Relaxed structures: AgIn2 with Pd on 1 of 8 Ag sites and Al on 5 of 16 In sites

The cell and atoms relaxed within their starting symmetry. The learned potential PET-MAD chose the sites of any additives.

The crystal (Ag7Al5In11Pd), relaxed in r2SCAN:
24
Lattice="8.7184 -0.0597 0.022 -3.545 7.8571 0.2224 -3.4464 -3.1211 7.161" pbc="T T T"
Al 4.303 5.347 0.572
Ag 1.752 4.355 1.174
In 1.976 7.22 1.327
In 2.492 0.412 1.408
Ag -0.413 -0.08 1.685
Al 3.793 2.874 2.035
Ag -2.507 1.729 2.69
In -2.792 4.807 2.832
In 0.219 2.557 2.941
Ag -0.048 5.714 2.883
Al 2.495 4.734 3.846
Al -1.585 -0.567 4.041
Ag 1.405 -0.542 3.975
In 4.227 0.199 4.258
Pd 4.251 2.985 4.54
Al 1.937 1.942 5.107
In -1.848 2.339 5.453
In -0.078 4.81 5.59
In -3.427 5.213 5.904
Ag -0.087 0.201 6.238
Ag 2.506 4.096 6.58
In -2.982 -0.886 6.764
In 2.545 -0.603 7.123
In -4.4 1.994 7.283
